Relaxed structures from a DFT study of these cases:
- an O vacancy with added N near the interface of amorphous HfO2 on amorphous In3GaZn2O8
- an O vacancy near the interface of amorphous HfO2 on amorphous In3GaZn2O8

They can include metastable forms and reference structures, such as a clean host or a free molecule. Learned potentials proposed many of the starting structures, and made any amorphous part.

A periodic cell (Ga10Hf40In30NO159Zn20, charge +3), relaxed in HSE06:
260
Lattice="11 0 0 0 11 0 0 0 26.6804" pbc="T T T"
O 6.023 8.461 0.035
O 5.213 3.379 0.06
In 1.65 9.27 0.204
O 4.405 5.881 0.304
O 4.445 0.112 0.618
O 3.392 8.31 0.652
O 7.932 10.555 0.743
Ga 0.839 4.095 0.77
O 10.453 5.388 0.914
O 0.254 7.877 1.063
Zn 4.889 1.849 1.211
In 9.548 2.104 1.239
O 7.082 5.374 1.369
Zn 6.79 7.343 1.457
O 8.728 7.642 1.527
In 9.776 9.514 1.79
O 1.92 5.13 1.938
O 0.786 10.301 1.886
O 0.521 2.727 2.048
Zn 5.777 4.133 2.04
In 4.589 9.544 1.977
In 3.627 6.544 2.067
Ga 0.693 6.517 2.327
O 6.47 2.281 2.427
In 8.854 5.415 2.397
In 1.719 1.055 2.53
Zn 7.278 0.455 2.554
O 9.271 0.467 2.632
O 3.481 2.178 2.611
O 5.305 7.695 2.744
O 9.076 3.349 2.882
O 2.074 7.423 3.158
O 3.047 10.436 3.183
O 4.661 5.063 3.322
Zn 3.075 3.911 3.384
O 5.779 10.639 3.436
O 10.479 6.067 3.625
In 1.483 9.215 3.832
O 10.271 9.182 3.917
Zn 4.273 0.836 3.954
Zn 7.587 2.612 4.024
In 10.975 3.574 4.101
O 7.909 5.717 4.293
O 0.623 1.373 4.38
In 5.743 6.603 4.64
In 9.863 0.188 4.664
In 9.202 7.477 4.713
O 7.242 8.182 4.747
O 1.849 4.115 4.8
O 7.88 0.739 4.937
In 6.594 9.957 5.38
O 3.463 1.354 5.563
O 3.802 6.949 5.643
O 9.775 3.773 5.704
O 7.042 3.169 5.765
O 1.808 9.252 5.845
Ga 8.056 4.741 5.93
In 1.528 1.156 6.342
In 2.595 5.333 6.316
O 4.709 9.755 6.317
O 6.3 5.607 6.365
O 10.653 0.051 6.572
O 9.842 7.97 6.588
Ga 3.354 8.478 6.574
Zn 5.481 3.631 6.945
Ga 4.236 0.428 6.992
In 7.579 1.466 7.035
Zn 0.292 9.161 7.066
O 7.445 10.39 7.221
O 5.537 1.605 7.441
O 8.784 5.34 7.53
O 0.985 5.569 7.521
O 3.827 4.317 7.556
In 10.568 4.011 7.729
O 2.702 0.28 7.947
O 0.849 2.29 7.963
Ga 9.125 7.074 7.993
O 9.089 2.336 8.076
Zn 6.331 6.092 8.206
O 2.853 8.107 8.302
In 10.281 0.595 8.613
O 6.33 4.109 8.823
O 7.511 7.59 8.76
O 0.47 9.786 8.911
Zn 1.467 6.742 9.043
In 7.024 9.678 9.114
O 10.401 7.049 9.318
Zn 2.11 1.961 9.425
Zn 5.424 1.341 9.481
In 4.312 4.475 9.616
In 2.605 9.789 9.575
O 5.01 10.408 9.575
O 7.302 1.283 9.697
In 8.024 3.403 9.764
O 10.044 4.256 9.824
O 9.03 10.062 9.752
O 3.978 2.465 9.917
O 5.27 6.425 9.868
O 2.657 5.67 10.285
Ga 10.492 8.818 10.303
O 10.425 1.214 10.549
O 1.318 8.047 10.744
O 2.321 0.458 10.776
Ga 9.804 5.927 10.809
In 7.005 7.071 11.017
O 1.651 2.968 11.228
O 8.012 5.284 11.171
In 3.781 7.196 11.155
O 6.631 9.081 11.17
In 8.505 0.609 11.252
O 9.158 7.679 11.354
In 10.611 3.043 11.604
O 3.561 9.158 11.563
Ga 5.154 10.132 11.553
O 8.514 2.719 11.769
Zn 0.754 0.386 11.859
In 3.571 1.917 11.959
O 4.057 4.075 12.11
In 2.042 4.792 12.131
O 10.801 9.698 12.12
O 5.44 0.884 12.22
O 10.885 5.248 12.189
O 5.41 6.759 12.569
In 1.325 8.338 12.819
Zn 8.055 4.226 12.898
O 8.047 10.705 13.008
In 9.12 8.813 13.11
O 10.846 1.523 13.172
O 2.613 6.612 13.202
Ga 5 5.096 13.268
O 2.652 1.008 13.613
O 5.201 9.856 13.677
O 6.408 4.084 13.795
O 10.703 7.507 13.888
O 1.251 3.951 13.975
Zn 5.879 8.057 14.006
O 7.735 7.749 14.112
Hf 6.384 0.387 14.204
O 9.197 4.628 14.409
Hf 10.986 5.596 14.374
Zn 3.39 10.359 14.381
Zn 9.817 0.735 14.691
Hf 1.21 2.047 14.682
O 2.232 8.773 14.712
O 4.351 5.282 15.012
O 5.227 1.912 15.081
Hf 3.179 6.973 15.325
O 8.125 0.346 15.38
O 0.548 10.992 15.415
Zn 8.294 6.683 15.546
O 10.44 2.436 15.658
O 4.91 7.981 15.7
Hf 5.847 3.866 15.751
O 1.513 5.929 15.82
O 2.497 2.345 16.242
O 5.874 10.739 16.189
O 7.513 2.746 16.343
O 10.023 5.928 16.268
Hf 9.246 3.856 16.396
O 7.018 5.377 16.392
O 3.177 10.657 16.384
Hf 1.366 9.738 16.664
Hf 4.369 1.205 16.811
O 7.661 7.874 17.075
Hf 5.874 8.915 17.246
Hf 7.85 0.863 17.278
O 2.566 7.786 17.309
O 10.861 8.244 17.323
O 4.704 3.387 17.363
O 0.161 4.067 17.582
Hf 0.644 6.353 17.619
O 9.584 10.637 17.643
Hf 2.016 3.245 17.924
O 8.667 4.588 18.213
O 5.966 1.257 18.284
O 9.25 1.994 18.289
Hf 9.107 8.767 18.283
Hf 7.111 5.962 18.355
O 5.331 7.265 18.384
O 7.299 10.03 18.433
O 1.377 10.585 18.537
O 3.385 1.838 18.692
O 2.214 5.127 18.695
O 4.687 9.734 18.784
O 0.891 2.056 19.127
Hf 3.545 8.005 19.164
Hf 10.495 0.472 19.285
Hf 5.223 2.954 19.402
Hf 10.089 3.601 19.39
O 6.114 4.703 19.447
O 10.717 5.814 19.495
O 8.393 7.14 19.472
O 1.5 7.65 19.725
O 10.167 9.353 19.903
Hf 6.17 10.926 20.048
Hf 2.577 0.564 20.093
O 6.788 2.181 20.492
Hf 1.565 5.711 20.602
O 3.677 6.551 20.575
O 9.857 1.908 20.729
O 8.75 4.433 20.707
O 4.537 1.005 20.757
O 2.949 9.565 20.754
O 7.961 10.743 20.903
O 0.721 0.089 21.042
O 0.525 3.945 21.008
O 4.289 3.644 21.119
Hf 9.373 6.281 21.088
Hf 0.765 8.981 21.158
O 5.822 9.528 21.609
O 2.31 1.857 21.745
Hf 7.509 3.382 21.856
O 0.173 6.922 21.877
O 8.05 7.491 22.048
Hf 0.331 2.12 22.052
Hf 4.408 5.478 22.157
Hf 7.869 9.465 22.339
O 6.45 5.088 22.388
O 2.316 5.574 22.502
Hf 4.136 2.166 22.629
Hf 4.019 9.18 22.612
O 10.06 9.293 22.64
O 1.975 8.576 22.859
O 8.961 5.3 23.039
O 4.117 0.115 23.202
O 6.222 2.257 23.202
O 8.859 2.622 23.247
O 4.659 7.283 23.182
O 4.141 4.062 23.649
Hf 7.317 6.431 23.694
O 0.288 0.737 23.811
O 0.433 3.284 23.782
Hf 1.411 6.83 23.768
O 8.349 10.748 23.991
O 6.847 8.454 24.075
Hf 10.386 10.022 24.416
Hf 7.539 1.628 24.535
O 3.231 1.969 24.628
Hf 9.701 4.171 24.553
O 3.888 9.207 24.792
O 10.988 5.853 24.887
O 5.817 5.813 24.993
O 2.873 6.31 25.049
O 6.083 0.33 25.239
Hf 1.23 1.975 25.175
O 0.549 8.45 25.189
Hf 3.974 0.153 25.281
O 8.464 5.933 25.436
Hf 4.561 7.406 25.526
O 8.075 3.248 25.613
Hf 3.862 4.4 25.607
O 9.06 8.727 25.569
Hf 7.226 9.655 25.626
O 1.933 0.163 25.985
Zn 6.897 4.687 26.237
Hf 10.017 7.071 26.232
O 10.657 2.918 26.254
O 2.145 3.595 26.264
O 9.929 0.049 26.375
N 8.626 0.558 26.615

A periodic cell (Ga10Hf40In30NO159Zn20, charge +3), relaxed in HSE06:
260
Lattice="11 0 0 0 11 0 0 0 26.6804" pbc="T T T"
O 5.221 3.364 0.046
O 6.005 8.401 -0.001
In 1.621 9.283 0.218
O 4.395 5.878 0.294
O 4.477 0.098 0.611
O 3.372 8.319 0.646
Ga 0.85 4.115 0.75
O 10.457 5.399 0.925
O 7.824 10.284 0.942
O 0.252 7.877 1.09
Zn 4.853 1.853 1.208
In 9.55 2.194 1.368
O 7.071 5.344 1.364
Zn 6.771 7.324 1.44
O 8.722 7.541 1.551
In 9.638 9.488 1.832
O 0.626 10.373 1.768
O 1.927 5.14 1.932
Zn 5.773 4.118 2.048
In 4.57 9.539 1.98
O 0.506 2.791 2.081
In 3.619 6.544 2.058
Ga 0.689 6.513 2.337
Zn 7.201 0.4 2.421
O 6.458 2.266 2.407
In 8.837 5.45 2.41
In 1.64 1.06 2.515
O 3.429 2.164 2.589
O 9.227 0.529 2.658
O 5.295 7.693 2.737
O 9.038 3.404 2.962
O 2.943 10.429 3.114
O 2.068 7.429 3.165
O 4.652 5.059 3.318
Zn 3.063 3.905 3.374
O 5.71 10.658 3.453
O 10.491 6.053 3.653
In 1.428 9.202 3.837
Zn 4.199 0.821 3.934
O 10.24 9.19 3.917
Zn 7.528 2.54 4.033
In 10.965 3.65 4.133
O 7.906 5.741 4.317
O 0.593 1.392 4.379
In 5.734 6.611 4.644
In 9.828 0.221 4.666
In 9.181 7.477 4.739
O 7.225 8.201 4.741
O 1.857 4.126 4.806
O 7.847 0.735 4.983
In 6.565 9.975 5.373
O 3.423 1.352 5.55
O 3.796 6.953 5.644
O 9.769 3.785 5.739
O 7.029 3.166 5.772
O 1.784 9.242 5.841
Ga 8.044 4.733 5.937
In 1.496 1.173 6.338
In 2.593 5.341 6.325
O 4.678 9.763 6.307
O 6.282 5.606 6.366
O 10.632 0.054 6.57
O 9.83 7.975 6.602
Ga 3.337 8.48 6.571
Zn 5.468 3.634 6.943
Ga 4.205 0.435 6.978
In 7.554 1.459 7.063
Zn 0.279 9.17 7.073
O 7.404 10.38 7.234
O 5.505 1.605 7.439
O 8.758 5.343 7.545
O 0.977 5.576 7.525
O 3.815 4.313 7.562
In 10.556 4.021 7.746
O 2.677 0.288 7.943
O 0.83 2.295 7.97
Ga 9.111 7.075 8.005
O 9.072 2.336 8.09
Zn 6.327 6.087 8.208
O 2.843 8.111 8.3
In 10.269 0.597 8.614
O 6.318 4.105 8.826
O 7.498 7.587 8.773
O 0.459 9.791 8.915
Zn 1.459 6.746 9.046
In 7.003 9.672 9.121
O 10.39 7.049 9.323
Zn 2.1 1.959 9.422
Zn 5.399 1.329 9.475
In 4.305 4.473 9.618
In 2.601 9.793 9.572
O 4.977 10.399 9.588
O 7.279 1.275 9.694
In 8.01 3.403 9.769
O 10.035 4.257 9.833
O 9.017 10.059 9.753
O 3.966 2.464 9.917
O 5.263 6.422 9.871
O 2.651 5.672 10.285
Ga 10.483 8.819 10.303
O 10.413 1.211 10.551
O 1.309 8.047 10.738
O 2.314 0.457 10.777
Ga 9.798 5.929 10.815
In 7 7.07 11.019
In 8.491 0.605 11.246
O 1.643 2.967 11.228
O 8.006 5.283 11.176
In 3.778 7.197 11.155
O 6.612 9.079 11.17
O 9.15 7.68 11.358
In 10.603 3.04 11.604
O 3.541 9.153 11.585
Ga 5.136 10.128 11.562
O 8.503 2.714 11.769
Zn 0.746 0.385 11.855
In 3.566 1.916 11.956
O 4.053 4.074 12.107
In 2.037 4.792 12.126
O 10.8 9.697 12.121
O 5.434 0.882 12.222
O 10.88 5.247 12.192
O 5.407 6.758 12.571
In 1.332 8.342 12.813
Zn 8.057 4.226 12.899
O 8.042 10.698 13.002
In 9.124 8.812 13.114
O 10.847 1.525 13.17
O 2.61 6.609 13.201
Ga 4.998 5.093 13.264
O 2.656 1.006 13.611
O 5.202 9.852 13.675
O 6.408 4.084 13.793
O 10.709 7.509 13.888
O 1.255 3.953 13.973
Zn 5.883 8.054 14.005
O 7.738 7.745 14.111
Hf 6.388 0.385 14.196
O 9.2 4.628 14.409
Hf 10.991 5.599 14.373
Zn 3.393 10.356 14.373
Zn 9.826 0.735 14.691
Hf 1.216 2.049 14.675
O 2.234 8.771 14.711
O 4.354 5.279 15.01
O 5.236 1.912 15.079
Hf 3.185 6.97 15.32
O 8.13 0.354 15.37
O 0.556 10.99 15.409
Zn 8.302 6.676 15.541
O 10.45 2.436 15.655
Hf 5.853 3.867 15.746
O 4.916 7.978 15.7
O 1.52 5.926 15.818
O 2.51 2.342 16.23
O 5.885 10.732 16.181
O 7.518 2.75 16.341
O 10.031 5.926 16.268
Hf 9.255 3.852 16.395
O 7.023 5.376 16.392
O 3.188 10.651 16.378
Hf 1.376 9.73 16.648
Hf 4.376 1.199 16.8
O 7.669 7.877 17.065
Hf 5.886 8.914 17.24
Hf 7.857 0.865 17.269
O 2.579 7.779 17.3
O 10.873 8.243 17.311
O 4.704 3.395 17.36
O 0.178 4.068 17.576
Hf 0.657 6.353 17.618
O 9.591 10.637 17.624
Hf 2.034 3.246 17.91
O 8.679 4.585 18.212
O 5.968 1.25 18.269
O 9.266 1.997 18.268
Hf 9.117 8.768 18.268
Hf 7.122 5.958 18.352
O 5.346 7.255 18.378
O 7.313 10.034 18.436
O 1.39 10.576 18.526
O 3.394 1.831 18.679
O 2.232 5.125 18.69
O 4.701 9.724 18.782
O 0.909 2.051 19.109
Hf 3.563 7.997 19.152
Hf 10.513 0.471 19.26
Hf 5.227 2.949 19.386
Hf 10.107 3.602 19.379
O 6.144 4.689 19.455
O 10.73 5.808 19.492
O 8.412 7.139 19.454
O 1.512 7.638 19.7
O 10.181 9.356 19.882
Hf 6.187 10.929 20.048
Hf 2.586 0.558 20.077
O 6.803 2.167 20.454
Hf 1.577 5.699 20.596
O 3.692 6.559 20.577
O 4.545 1.003 20.745
O 9.871 1.9 20.702
O 8.781 4.439 20.709
O 2.953 9.559 20.74
O 7.955 10.741 20.934
O 0.729 0.081 21.027
O 0.546 3.931 20.998
O 4.295 3.648 21.101
Hf 9.378 6.294 21.086
Hf 0.787 8.968 21.118
O 5.821 9.526 21.625
O 2.314 1.851 21.727
Hf 7.504 3.389 21.808
O 0.187 6.918 21.86
Hf 0.335 2.109 22.033
O 8.01 7.481 22.018
Hf 4.423 5.477 22.151
O 6.457 5.078 22.372
Hf 7.839 9.446 22.364
O 2.33 5.579 22.492
Hf 4.132 2.166 22.611
Hf 4.016 9.18 22.611
O 10.049 9.248 22.6
O 1.973 8.577 22.845
O 8.979 5.33 23.047
O 6.215 2.245 23.14
O 4.127 0.114 23.197
O 8.867 2.63 23.194
O 4.721 7.293 23.183
O 4.145 4.055 23.628
Hf 7.313 6.434 23.697
O 0.331 0.722 23.792
O 0.438 3.273 23.767
Hf 1.41 6.826 23.766
O 8.379 10.738 24.008
O 6.989 8.439 24.149
Hf 10.425 9.992 24.326
Hf 7.535 1.627 24.457
Hf 9.721 4.175 24.536
O 3.256 1.97 24.623
O 3.903 9.205 24.777
O 10.995 5.848 24.9
O 5.811 5.78 24.983
O 2.877 6.298 25.024
Hf 1.263 1.993 25.168
O 0.576 8.429 25.163
Hf 3.997 0.146 25.28
O 6.131 0.327 25.257
O 8.464 5.992 25.445
O 8.073 3.253 25.548
Hf 4.56 7.396 25.514
Hf 3.889 4.393 25.593
O 9.201 8.902 25.759
Hf 7.266 9.674 25.755
O 1.961 0.172 25.976
O 9.971 0.369 26.077
Zn 6.907 4.679 26.233
O 10.696 2.965 26.257
O 2.178 3.588 26.271
Hf 10.031 7.076 26.259
N 8.901 0.887 26.401

A periodic cell (Ga10Hf40In30NO159Zn20, charge +2, net moment 1 μB), relaxed in HSE06:
260
Lattice="11 0 0 0 11 0 0 0 26.6804" pbc="T T T"
O 5.196 3.366 0.059
In 1.624 9.271 0.23
O 4.353 5.861 0.294
O 4.46 0.102 0.619
Ga 0.842 4.122 0.738
O 3.391 8.327 0.665
O 10.466 5.418 0.943
O 0.319 7.843 1.097
Zn 4.825 1.857 1.215
O 7.527 9.979 1.204
In 9.502 2.19 1.291
O 7.042 5.379 1.373
Zn 6.816 7.412 1.435
O 8.776 7.488 1.557
In 9.566 9.506 1.762
O 0.596 10.349 1.779
O 1.932 5.12 1.936
O 0.47 2.769 2.039
Zn 5.747 4.133 2.02
In 4.607 9.56 1.992
In 3.62 6.564 2.063
Zn 7.155 0.396 2.446
O 6.43 2.269 2.404
In 8.824 5.434 2.396
Ga 0.689 6.488 2.354
In 1.611 1.053 2.477
O 9.181 0.513 2.599
O 3.395 2.166 2.591
O 5.308 7.704 2.734
O 9.024 3.385 2.93
O 2.921 10.428 3.091
O 2.066 7.397 3.208
Zn 3.034 3.919 3.348
O 4.637 5.064 3.321
O 5.653 10.686 3.524
O 10.485 6.018 3.666
In 1.392 9.199 3.782
Zn 4.137 0.833 3.943
O 10.206 9.178 3.884
Zn 7.517 2.542 4.008
In 10.939 3.632 4.104
O 7.895 5.733 4.31
O 0.567 1.382 4.355
In 9.81 0.203 4.61
In 5.726 6.599 4.633
In 9.169 7.474 4.711
O 1.832 4.106 4.799
O 7.206 8.185 4.781
O 7.842 0.73 4.966
In 6.537 9.969 5.375
O 3.386 1.36 5.57
O 3.786 6.944 5.648
O 9.754 3.766 5.728
O 7.015 3.161 5.755
O 1.761 9.257 5.804
Ga 8.036 4.725 5.923
In 1.458 1.153 6.322
In 2.576 5.329 6.303
O 4.654 9.759 6.331
O 6.27 5.59 6.362
O 10.593 0.051 6.546
Ga 3.304 8.482 6.544
O 9.824 7.957 6.585
Zn 5.458 3.633 6.93
Ga 4.181 0.437 6.981
In 7.548 1.457 7.025
Zn 0.259 9.172 7.042
O 7.388 10.382 7.231
O 5.497 1.6 7.431
O 8.746 5.333 7.537
O 0.97 5.555 7.523
O 3.801 4.307 7.551
In 10.541 4.008 7.732
O 2.654 0.287 7.951
O 0.804 2.276 7.965
Ga 9.105 7.066 7.989
O 9.047 2.328 8.087
Zn 6.321 6.082 8.198
O 2.808 8.11 8.277
In 10.248 0.59 8.602
O 6.306 4.1 8.825
O 7.494 7.581 8.767
O 0.436 9.784 8.895
Zn 1.451 6.74 9.03
In 6.99 9.668 9.115
O 10.381 7.039 9.315
Zn 2.092 1.938 9.405
Zn 5.392 1.325 9.462
In 4.292 4.47 9.603
In 2.581 9.78 9.564
O 4.966 10.395 9.591
O 7.265 1.272 9.711
In 7.997 3.391 9.768
O 10.025 4.246 9.826
O 9.002 10.053 9.753
O 3.955 2.458 9.908
O 5.256 6.419 9.866
O 2.645 5.671 10.281
Ga 10.472 8.813 10.292
O 10.403 1.202 10.544
O 1.3 8.051 10.725
O 2.305 0.445 10.775
Ga 9.792 5.919 10.807
In 6.997 7.064 11.012
In 8.484 0.598 11.249
O 1.638 2.961 11.218
O 8.001 5.277 11.175
In 3.78 7.186 11.162
O 6.601 9.07 11.164
O 9.146 7.673 11.353
In 10.598 3.033 11.597
O 3.534 9.143 11.586
Ga 5.128 10.123 11.561
O 8.501 2.709 11.773
Zn 0.737 0.382 11.852
In 3.56 1.911 11.946
O 4.05 4.069 12.105
In 2.033 4.785 12.121
O 10.795 9.691 12.116
O 5.425 0.875 12.226
O 10.877 5.241 12.186
O 5.41 6.75 12.572
In 1.336 8.341 12.804
Zn 8.06 4.223 12.905
O 8.038 10.687 13.004
In 9.126 8.804 13.111
O 10.849 1.524 13.171
O 2.611 6.603 13.191
Ga 4.996 5.085 13.266
O 2.658 1.006 13.607
O 5.206 9.844 13.675
O 6.409 4.082 13.794
O 10.715 7.505 13.88
O 1.259 3.95 13.971
Zn 5.887 8.047 14.01
O 7.743 7.736 14.11
Hf 6.39 0.379 14.202
O 9.21 4.617 14.411
Hf 10.995 5.595 14.374
Zn 3.398 10.358 14.371
Zn 9.834 0.734 14.699
Hf 1.224 2.046 14.68
O 2.244 8.766 14.701
O 4.356 5.279 15.012
O 5.247 1.91 15.083
Hf 3.19 6.973 15.326
O 8.135 0.362 15.372
O 0.564 10.985 15.404
Zn 8.309 6.683 15.552
O 10.462 2.433 15.662
O 4.923 7.976 15.706
Hf 5.863 3.867 15.755
O 1.523 5.93 15.817
O 2.518 2.346 16.23
O 5.892 10.728 16.181
O 7.529 2.754 16.344
O 10.036 5.926 16.265
Hf 9.268 3.852 16.407
O 7.03 5.38 16.392
O 3.197 10.655 16.366
Hf 1.388 9.726 16.65
Hf 4.39 1.198 16.809
O 7.679 7.884 17.067
Hf 7.87 0.869 17.279
O 2.586 7.783 17.3
O 10.879 8.243 17.315
Hf 5.891 8.917 17.252
O 4.713 3.393 17.36
O 0.191 4.079 17.578
Hf 0.664 6.351 17.629
O 9.599 10.639 17.627
Hf 2.051 3.254 17.914
O 8.691 4.591 18.217
O 5.99 1.253 18.272
O 9.277 2.005 18.267
Hf 9.126 8.77 18.283
Hf 7.132 5.962 18.356
O 5.355 7.261 18.385
O 7.323 10.033 18.448
O 1.412 10.578 18.507
O 3.415 1.832 18.677
O 2.244 5.139 18.689
O 4.699 9.732 18.774
O 0.922 2.055 19.085
Hf 3.571 8 19.168
Hf 10.539 0.474 19.257
Hf 5.245 2.945 19.403
Hf 10.121 3.606 19.395
O 6.147 4.691 19.437
O 10.736 5.812 19.5
O 8.419 7.138 19.457
O 1.523 7.647 19.711
O 10.195 9.36 19.889
Hf 2.627 0.541 20.069
Hf 6.225 10.934 20.077
O 6.825 2.182 20.467
Hf 1.587 5.708 20.607
O 3.709 6.562 20.594
O 4.576 1.004 20.744
O 9.917 1.894 20.7
O 8.793 4.428 20.727
O 2.985 9.552 20.744
O 0.769 0.073 20.998
O 0.581 3.933 20.985
O 7.989 10.768 20.951
O 4.333 3.652 21.123
Hf 9.37 6.295 21.106
Hf 0.797 8.974 21.144
O 5.856 9.537 21.634
O 2.359 1.853 21.681
Hf 7.499 3.4 21.852
O 0.186 6.917 21.866
Hf 0.391 2.095 22.027
O 8.015 7.506 22.013
Hf 4.433 5.475 22.179
O 6.461 5.098 22.376
Hf 7.904 9.471 22.398
O 2.335 5.583 22.498
Hf 4.148 2.158 22.639
Hf 4.051 9.181 22.621
O 10.081 9.27 22.628
O 2.006 8.561 22.837
O 8.963 5.362 23.053
O 4.178 0.112 23.204
O 6.229 2.237 23.167
O 8.871 2.637 23.206
O 4.79 7.31 23.195
O 4.144 4.04 23.644
O 0.474 0.673 23.685
Hf 7.306 6.489 23.717
O 0.419 3.236 23.763
Hf 1.396 6.832 23.775
O 8.433 10.759 24.031
O 7.128 8.499 24.19
Hf 10.468 10.056 24.369
Hf 7.577 1.642 24.509
Hf 9.721 4.194 24.54
O 3.2 1.934 24.608
O 3.893 9.203 24.775
O 10.991 5.854 24.91
O 5.799 5.793 24.98
O 2.861 6.278 25.012
Hf 1.161 1.942 25.206
O 0.569 8.423 25.153
Hf 3.994 0.149 25.285
O 6.16 0.345 25.31
O 8.034 3.353 25.509
O 8.46 6.088 25.452
Hf 4.544 7.391 25.529
Hf 3.852 4.373 25.607
O 10.178 0.575 25.9
Hf 7.327 9.731 25.86
O 1.967 0.134 25.987
O 9.292 9.04 25.979
O 10.67 3.102 26.222
Zn 6.896 4.747 26.237
N 8.973 0.925 26.34
O 2.171 3.523 26.289
Hf 10.045 7.094 26.293
O 6.023 8.342 26.591
